Relaxed structures: Fm-3m Ag(111) on Fm-3m Pt(111)

1 cell of Ag(111) on 1 of Pt(111), with [01-1] along [10-1]; the film is strained by −3.6% and −3.6% in the plane and +3.0% along its normal. The learned potential PET-MAD placed the film on the substrate, for up to three pairs of terminations. DFT then relaxed up to 6 Å on each side of the interface, with the rest of the substrate held and the rest of the film rigid, and the same atoms of each slab alone.

The interface (Ag5Pt6), relaxed in r2SCAN+rVV10:
11
Lattice="2.7828 0 0 -1.3914 2.4099 0 0 0 38.4" pbc="T T F"
Pt 1.393 0.808 7.498
Pt 0.001 1.607 9.789
Pt 0 0 12.041
Pt 1.389 0.803 14.288
Pt -0.014 1.608 16.555
Pt 1.383 2.402 18.852
Ag 1.381 0.787 21.203
Ag -0.005 1.574 23.613
Ag 1.397 2.366 26.031
Ag 1.402 0.759 28.446
Ag 0.01 1.563 30.889

The strained slab of Fm-3m Ag(111) alone (Ag5), relaxed in r2SCAN+rVV10:
5
Lattice="2.7828 0 0 -1.3914 2.4099 0 0 0 23.04" pbc="T T F"
Ag 1.401 0.748 6.661
Ag 0.009 1.552 9.105
Ag 1.399 2.357 11.52
Ag 1.404 0.75 13.935
Ag 0.012 1.554 16.378
